Relaxed structures from a DFT study of Au on Si's site at the Lomer edge dislocation in Si (Fd-3m)

They can include metastable forms and reference structures, such as a clean host or a free molecule. Learned potentials proposed many of the starting structures, and made any amorphous part.

The defect in the dipole's cell (AuSi559, net moment 1 μB), relaxed in r2SCAN:
560
Lattice="19.118 -19.3038 -1.9265 19.1181 19.3038 1.9234 0 0 15.3992" pbc="T T T"
Si 19.2 -17.247 -0.002
Si 21.216 -15.864 -0.002
Si 17.39 -15.84 -0.002
Si 15.897 -11.675 -0.001
Si 19.63 -11.734 -0.002
Si 23.469 -11.727 -0.002
Si 12.125 -11.561 -0.002
Si 25.448 -10.362 -0.002
Si 14.048 -10.295 -0.002
Si 17.786 -10.311 -0.002
Si 21.552 -10.338 -0.002
Si 8.273 -6.476 0
Si 12.113 -6.476 -0.001
Si 15.828 -6.306 -0.001
Si 19.54 -6.174 -0.002
Si 23.407 -6.149 -0.003
Si 27.363 -6.028 -0.003
Si 31.286 -6.043 -0.002
Si 10.193 -5.241 -0.001
Si 6.491 -5.026 0
Si 13.896 -5.025 -0.001
Si 17.579 -4.808 -0.002
Si 21.408 -4.78 -0.002
Si 25.303 -4.725 -0.003
Si 33.345 -4.741 -0.002
Si 29.337 -4.579 -0.002
Si 9.001 -1.246 -0.001
Si 11.382 -1.247 0
Si 5.411 -0.766 0
Si 14.97 -0.764 -0.001
Si 1.544 -0.709 0
Si 18.838 -0.693 -0.001
Si 26.776 -0.674 -0.002
Si 35.912 -0.667 -0.003
Si 22.702 -0.553 -0.004
Si 31.974 -0.551 -0.003
Si 18.851 -18.592 1.924
Si 17.58 -14.483 1.923
Si 21.395 -14.493 1.923
Si 19.532 -13.103 1.923
Si 23.395 -13.131 1.922
Si 15.829 -12.987 1.924
Si 10.19 -9.021 1.923
Si 14.05 -9.01 1.923
Si 17.788 -8.973 1.922
Si 21.555 -8.945 1.921
Si 25.451 -8.926 1.922
Si 29.314 -8.925 1.923
Si 8.261 -7.752 1.924
Si 12.122 -7.753 1.924
Si 15.893 -7.62 1.923
Si 23.473 -7.557 1.92
Si 19.633 -7.547 1.92
Si 27.38 -7.478 1.922
Si 10.193 -3.995 1.924
Si 6.583 -3.725 1.925
Si 13.803 -3.725 1.925
Si 17.391 -3.45 1.921
Si 21.238 -3.38 1.9
Si 25.203 -3.32 1.918
Si 33.476 -3.344 1.924
Si 29.359 -3.145 1.947
Si 8.505 -2.48 1.924
Si 11.882 -2.48 1.925
Si 4.988 -2.1 1.925
Si 15.398 -2.097 1.924
Si 19.197 -2.035 1.92
Si 23.107 -1.952 1.906
Si 35.578 -2.021 1.923
Si 27.155 -1.939 1.933
Si 31.585 -1.901 1.926
Si 7.936 1.896 1.924
Si 12.439 1.896 1.924
Si 3.937 2.023 1.925
Si 16.432 2.027 1.926
Si 20.277 2.079 1.934
Si 23.987 2.079 1.918
Si 34.522 2.1 1.921
Si 27.621 2.439 1.898
Si 31.005 2.483 1.924
Si 10.187 3.112 1.924
Si 6.042 3.345 1.924
Si 14.33 3.346 1.925
Si 18.264 3.45 1.928
Si 22.08 3.494 1.944
Si 25.667 3.643 1.886
Si 32.927 3.727 1.925
Si 29.294 3.975 1.917
Si 8.256 7.488 1.924
Si 12.127 7.485 1.924
Si 16.032 7.572 1.925
Si 19.87 7.569 1.925
Si 23.61 7.617 1.921
Si 27.373 7.732 1.919
Si 10.193 8.93 1.924
Si 14.055 8.935 1.924
Si 17.949 8.961 1.924
Si 21.721 8.981 1.923
Si 25.454 9.003 1.922
Si 29.306 9 1.922
Si 23.681 12.99 1.923
Si 16.115 13.136 1.924
Si 19.979 13.106 1.924
Si 18.117 14.496 1.924
Si 21.93 14.486 1.924
Si 19.2 -17.247 3.848
Si 21.216 -15.863 3.848
Si 17.391 -15.839 3.848
Si 15.897 -11.674 3.849
Si 19.63 -11.734 3.847
Si 23.469 -11.727 3.847
Si 12.124 -11.563 3.846
Si 25.448 -10.362 3.847
Si 14.047 -10.295 3.847
Si 17.786 -10.311 3.847
Si 21.552 -10.337 3.846
Si 8.273 -6.478 3.85
Si 15.828 -6.307 3.847
Si 19.544 -6.167 3.835
Si 23.403 -6.151 3.843
Si 27.359 -6.031 3.847
Si 10.193 -5.242 3.849
Si 6.491 -5.027 3.85
Si 13.895 -5.028 3.85
Si 17.579 -4.808 3.845
Si 21.413 -4.77 3.833
Si 25.296 -4.728 3.841
Si 33.344 -4.741 3.849
Si 9 -1.246 3.849
Si 11.382 -1.247 3.85
Si 5.41 -0.766 3.85
Si 14.97 -0.765 3.849
Si 1.542 -0.709 3.85
Si 35.907 -0.666 3.847
Si 26.679 -0.554 3.825
Si 31.968 -0.544 3.847
Si 7.544 0.544 3.849
Si 12.835 0.545 3.849
Si 3.604 0.669 3.85
Si 16.774 0.672 3.849
Si 20.65 0.721 3.846
Si 24.53 0.773 3.835
Si 34.1 0.768 3.847
Si 28.126 1.241 3.844
Si 30.508 1.244 3.846
Si 10.188 4.574 3.849
Si 6.167 4.744 3.849
Si 25.59 4.977 3.821
Si 33.02 5.027 3.849
Si 29.307 5.226 3.84
Si 8.228 6.039 3.849
Si 12.149 6.038 3.85
Si 23.68 6.296 3.841
Si 27.374 6.441 3.833
Si 31.227 6.466 3.844
Si 21.724 10.317 3.848
Si 25.456 10.288 3.847
Si 16.038 11.735 3.85
Si 19.88 11.739 3.849
Si 23.613 11.677 3.848
Si 22.12 15.842 3.849
Si 18.298 15.867 3.849
Si 20.313 17.25 3.848
Si 12.111 -6.48 3.85
Si 31.29 -6.05 3.857
Si 29.34 -4.595 3.86
Si 18.842 -0.701 3.85
Si 22.72 -0.653 3.857
Si 14.209 4.743 3.85
Si 18.097 4.816 3.853
Si 21.899 4.838 3.866
Si 16.099 6.172 3.851
Si 19.955 6.212 3.857
Si 17.954 10.349 3.85
Si 14.06 10.367 3.85
Si 12.137 11.817 3.851
Si 18.851 -18.591 5.773
Si 17.581 -14.482 5.773
Si 21.395 -14.492 5.773
Si 19.532 -13.101 5.773
Si 23.395 -13.13 5.772
Si 15.83 -12.987 5.774
Si 10.184 -9.032 5.774
Si 14.048 -9.012 5.773
Si 17.79 -8.969 5.768
Si 21.553 -8.945 5.77
Si 25.449 -8.926 5.772
Si 29.313 -8.924 5.773
Si 8.261 -7.754 5.774
Si 12.117 -7.76 5.774
Si 15.892 -7.62 5.772
Si 23.471 -7.557 5.77
Si 19.636 -7.542 5.764
Si 27.377 -7.478 5.772
Si 10.191 -3.995 5.774
Si 6.582 -3.725 5.774
Si 13.802 -3.725 5.774
Si 17.386 -3.455 5.772
Si 21.216 -3.425 5.772
Si 25.169 -3.336 5.77
Si 33.467 -3.341 5.773
Si 29.321 -3.113 5.77
Si 8.503 -2.48 5.774
Si 11.88 -2.48 5.774
Si 4.986 -2.1 5.775
Si 15.396 -2.099 5.773
Si 19.195 -2.047 5.773
Si 23.06 -2.016 5.774
Si 35.572 -2.019 5.772
Si 27.062 -1.889 5.765
Si 31.572 -1.894 5.772
Si 7.936 1.896 5.774
Si 12.442 1.895 5.774
Si 3.937 2.023 5.774
Si 16.443 2.023 5.774
Si 20.301 2.058 5.774
Si 24.099 2.097 5.775
Si 34.523 2.101 5.772
Si 27.624 2.472 5.769
Si 31.003 2.478 5.772
Si 10.188 3.112 5.774
Si 6.042 3.345 5.774
Si 14.336 3.344 5.774
Si 18.283 3.439 5.773
Si 22.112 3.462 5.774
Si 25.699 3.713 5.77
Si 32.925 3.724 5.773
Si 29.311 3.989 5.771
Si 8.255 7.488 5.774
Si 12.127 7.485 5.775
Si 16.032 7.572 5.776
Si 19.869 7.572 5.78
Si 23.615 7.613 5.769
Si 27.369 7.723 5.762
Si 10.192 8.93 5.774
Si 14.055 8.935 5.776
Si 17.948 8.963 5.778
Si 21.725 8.978 5.771
Si 25.456 9.002 5.771
Si 29.302 8.995 5.766
Si 23.682 12.989 5.773
Si 16.115 13.137 5.775
Si 19.979 13.106 5.775
Si 18.117 14.496 5.774
Si 21.931 14.485 5.774
Si 19.2 -17.247 7.698
Si 21.216 -15.863 7.697
Si 17.391 -15.839 7.698
Si 15.901 -11.669 7.698
Si 19.63 -11.732 7.698
Si 23.468 -11.726 7.697
Si 12.125 -11.562 7.702
Si 25.447 -10.362 7.697
Si 14.048 -10.294 7.7
Si 17.791 -10.303 7.697
Si 21.552 -10.336 7.697
Si 8.272 -6.478 7.699
Si 12.109 -6.48 7.697
Si 15.825 -6.309 7.698
Si 19.532 -6.185 7.697
Si 23.399 -6.158 7.697
Si 27.354 -6.03 7.697
Si 31.279 -6.036 7.697
Si 10.191 -5.242 7.699
Si 6.49 -5.027 7.699
Si 13.893 -5.029 7.697
Si 17.576 -4.812 7.697
Si 21.397 -4.799 7.697
Si 25.292 -4.733 7.697
Si 33.34 -4.739 7.698
Si 29.318 -4.569 7.697
Si 9 -1.246 7.699
Si 11.382 -1.247 7.699
Si 5.41 -0.766 7.699
Si 14.971 -0.765 7.698
Si 1.541 -0.709 7.699
Si 18.845 -0.705 7.698
Si 22.723 -0.661 7.697
Si 35.906 -0.666 7.697
Si 26.671 -0.547 7.698
Si 31.964 -0.544 7.697
Si 7.544 0.544 7.699
Si 12.836 0.544 7.699
Si 3.604 0.669 7.699
Si 16.778 0.669 7.698
Si 20.655 0.714 7.697
Si 24.535 0.763 7.698
Si 34.099 0.768 7.697
Si 28.124 1.245 7.697
Si 30.507 1.246 7.698
Si 10.189 4.574 7.699
Si 6.168 4.744 7.699
Si 14.212 4.741 7.699
Si 18.106 4.809 7.698
Si 21.922 4.817 7.699
Si 25.606 5.015 7.698
Si 33.02 5.026 7.698
Si 29.313 5.233 7.698
Si 8.228 6.039 7.699
Si 12.151 6.037 7.699
Si 16.105 6.167 7.698
Si 19.97 6.197 7.699
Si 23.68 6.304 7.698
Si 27.389 6.463 7.698
Si 31.233 6.47 7.697
Si 21.727 10.313 7.698
Si 25.457 10.285 7.698
Si 14.061 10.366 7.703
Si 17.952 10.353 7.699
Si 16.036 11.738 7.7
Si 19.882 11.737 7.699
Si 23.615 11.675 7.698
Si 12.139 11.813 7.705
Si 22.118 15.842 7.698
Si 18.294 15.868 7.699
Si 20.31 17.251 7.698
Si 18.851 -18.592 9.623
Si 17.58 -14.482 9.623
Si 21.395 -14.492 9.622
Si 19.532 -13.101 9.623
Si 23.395 -13.13 9.622
Si 15.83 -12.985 9.621
Si 10.19 -9.021 9.626
Si 14.051 -9.009 9.624
Si 17.791 -8.969 9.628
Si 21.554 -8.945 9.624
Si 25.45 -8.926 9.623
Si 29.313 -8.925 9.621
Si 8.261 -7.752 9.625
Si 12.122 -7.753 9.624
Si 15.894 -7.619 9.624
Si 23.471 -7.557 9.624
Si 19.636 -7.542 9.63
Si 27.378 -7.478 9.622
Si 10.192 -3.995 9.623
Si 6.582 -3.725 9.624
Si 13.801 -3.726 9.622
Si 17.386 -3.455 9.623
Si 21.216 -3.425 9.622
Si 25.169 -3.336 9.624
Si 33.467 -3.341 9.622
Si 29.321 -3.113 9.624
Si 8.504 -2.48 9.623
Si 11.88 -2.481 9.624
Si 4.986 -2.1 9.624
Si 15.396 -2.099 9.622
Si 19.195 -2.048 9.623
Si 23.06 -2.016 9.619
Si 35.572 -2.02 9.622
Si 27.063 -1.889 9.629
Si 31.572 -1.894 9.622
Si 7.936 1.896 9.624
Si 12.442 1.895 9.623
Si 3.937 2.023 9.624
Si 16.443 2.023 9.622
Si 20.301 2.059 9.62
Si 24.099 2.097 9.622
Si 34.523 2.102 9.621
Si 27.624 2.472 9.626
Si 31.003 2.478 9.625
Si 10.188 3.112 9.623
Si 6.042 3.345 9.623
Si 14.336 3.343 9.623
Si 18.283 3.44 9.623
Si 22.112 3.462 9.623
Si 25.7 3.713 9.627
Si 32.925 3.724 9.622
Si 29.311 3.989 9.624
Si 8.254 7.488 9.623
Si 12.127 7.484 9.623
Si 16.034 7.569 9.622
Si 19.869 7.571 9.617
Si 23.615 7.612 9.627
Si 27.369 7.723 9.634
Si 10.192 8.929 9.623
Si 14.058 8.93 9.623
Si 17.948 8.962 9.62
Si 21.725 8.977 9.625
Si 25.456 9.002 9.625
Si 29.303 8.995 9.629
Si 23.681 12.989 9.622
Si 16.112 13.138 9.624
Si 19.978 13.106 9.623
Si 18.115 14.497 9.623
Si 21.929 14.485 9.623
Si 19.199 -17.247 11.548
Si 21.216 -15.864 11.547
Si 17.39 -15.84 11.548
Si 15.897 -11.675 11.549
Si 19.63 -11.734 11.548
Si 23.469 -11.727 11.547
Si 12.125 -11.56 11.55
Si 25.448 -10.362 11.548
Si 14.048 -10.294 11.549
Si 17.787 -10.311 11.549
Si 21.553 -10.337 11.548
Si 8.273 -6.476 11.549
Si 12.113 -6.476 11.549
Si 15.829 -6.306 11.55
Si 31.291 -6.051 11.537
Si 27.359 -6.031 11.547
Si 10.193 -5.241 11.549
Si 6.491 -5.026 11.549
Si 13.897 -5.025 11.549
Si 17.58 -4.807 11.55
Si 33.344 -4.742 11.545
Si 29.34 -4.595 11.535
Si 9 -1.246 11.548
Si 11.382 -1.247 11.549
Si 5.41 -0.766 11.549
Si 14.97 -0.765 11.547
Si 1.542 -0.709 11.549
Si 18.842 -0.701 11.546
Si 22.719 -0.654 11.537
Si 35.907 -0.666 11.546
Si 31.968 -0.544 11.547
Si 7.544 0.544 11.549
Si 12.835 0.545 11.548
Si 3.604 0.669 11.549
Si 16.774 0.672 11.547
Si 20.649 0.721 11.548
Si 34.1 0.768 11.546
Si 10.188 4.574 11.548
Si 6.167 4.744 11.548
Si 14.209 4.742 11.547
Si 18.097 4.815 11.543
Si 21.9 4.838 11.531
Si 33.022 5.029 11.545
Si 8.228 6.039 11.548
Si 12.149 6.037 11.548
Si 16.1 6.17 11.547
Si 19.955 6.211 11.54
Si 31.228 6.466 11.55
Si 17.954 10.349 11.547
Si 21.724 10.317 11.548
Si 25.456 10.288 11.549
Si 14.061 10.364 11.544
Si 16.038 11.734 11.547
Si 19.88 11.739 11.547
Si 23.614 11.677 11.548
Si 12.139 11.813 11.543
Si 22.118 15.842 11.548
Si 18.294 15.867 11.548
Si 20.31 17.25 11.548
Si 19.544 -6.167 11.559
Si 23.403 -6.152 11.551
Si 21.414 -4.771 11.561
Si 25.296 -4.728 11.552
Si 26.68 -0.554 11.57
Si 24.53 0.772 11.561
Si 28.126 1.241 11.551
Si 30.508 1.244 11.55
Si 25.591 4.976 11.576
Si 29.308 5.227 11.555
Si 23.681 6.296 11.555
Si 27.374 6.441 11.563
Si 29.36 -3.146 13.448
Si 18.853 -18.592 13.473
Si 17.58 -14.483 13.473
Si 21.395 -14.493 13.472
Si 19.532 -13.103 13.472
Si 23.395 -13.131 13.472
Si 15.828 -12.989 13.473
Si 10.19 -9.021 13.474
Si 14.05 -9.009 13.473
Si 17.789 -8.973 13.474
Si 21.555 -8.945 13.473
Si 25.451 -8.926 13.473
Si 29.314 -8.925 13.472
Si 8.261 -7.752 13.474
Si 12.122 -7.753 13.474
Si 15.894 -7.62 13.474
Si 23.473 -7.557 13.474
Si 19.634 -7.547 13.475
Si 27.38 -7.478 13.473
Si 10.193 -3.995 13.474
Si 6.583 -3.724 13.474
Si 13.804 -3.723 13.473
Si 17.391 -3.45 13.474
Si 21.238 -3.38 13.495
Si 25.203 -3.32 13.476
Si 33.477 -3.345 13.471
Si 8.505 -2.48 13.473
Si 11.882 -2.48 13.474
Si 4.987 -2.1 13.474
Si 15.399 -2.096 13.473
Si 19.197 -2.034 13.476
Si 23.107 -1.953 13.486
Si 35.578 -2.021 13.471
Si 27.155 -1.939 13.462
Si 31.585 -1.902 13.469
Si 7.935 1.895 13.473
Si 12.438 1.895 13.473
Si 3.937 2.023 13.474
Si 16.431 2.026 13.471
Si 20.276 2.079 13.46
Si 23.986 2.077 13.478
Si 34.521 2.1 13.472
Si 27.621 2.438 13.497
Si 31.006 2.484 13.471
Si 10.186 3.112 13.473
Si 6.041 3.345 13.473
Si 14.329 3.345 13.473
Si 18.264 3.449 13.469
Si 22.08 3.494 13.453
Si 25.667 3.642 13.512
Si 32.928 3.728 13.468
Si 29.294 3.975 13.477
Si 8.255 7.488 13.473
Si 12.127 7.485 13.473
Si 16.032 7.572 13.472
Si 19.87 7.568 13.472
Si 23.61 7.617 13.474
Si 27.373 7.732 13.477
Si 10.193 8.93 13.473
Si 14.055 8.935 13.472
Si 17.949 8.96 13.473
Si 21.722 8.981 13.473
Si 25.454 9.003 13.473
Si 29.306 9 13.473
Si 23.682 12.99 13.472
Si 16.116 13.136 13.472
Si 19.979 13.106 13.473
Si 18.116 14.496 13.473
Si 21.93 14.485 13.473
Si 7.544 0.544 15.399
Si 12.834 0.546 15.398
Si 3.605 0.669 15.399
Si 16.771 0.679 15.398
Au 24.737 0.698 15.398
Si 20.631 0.758 15.397
Si 34.103 0.763 15.396
Si 28.154 1.18 15.397
Si 30.533 1.249 15.397
Si 10.188 4.574 15.398
Si 6.167 4.744 15.398
Si 14.209 4.743 15.398
Si 18.097 4.815 15.398
Si 21.907 4.826 15.398
Si 25.593 4.998 15.398
Si 33.019 5.025 15.397
Si 29.309 5.228 15.397
Si 8.228 6.039 15.398
Si 12.149 6.038 15.398
Si 16.099 6.172 15.398
Si 19.961 6.204 15.398
Si 23.674 6.302 15.398
Si 27.38 6.45 15.398
Si 31.229 6.466 15.397
Si 17.954 10.349 15.398
Si 21.723 10.317 15.398
Si 25.455 10.289 15.398
Si 14.06 10.367 15.398
Si 16.038 11.735 15.398
Si 19.88 11.739 15.398
Si 23.613 11.678 15.397
Si 12.137 11.817 15.397
Si 22.12 15.842 15.398
Si 18.298 15.867 15.398
Si 20.313 17.25 15.398
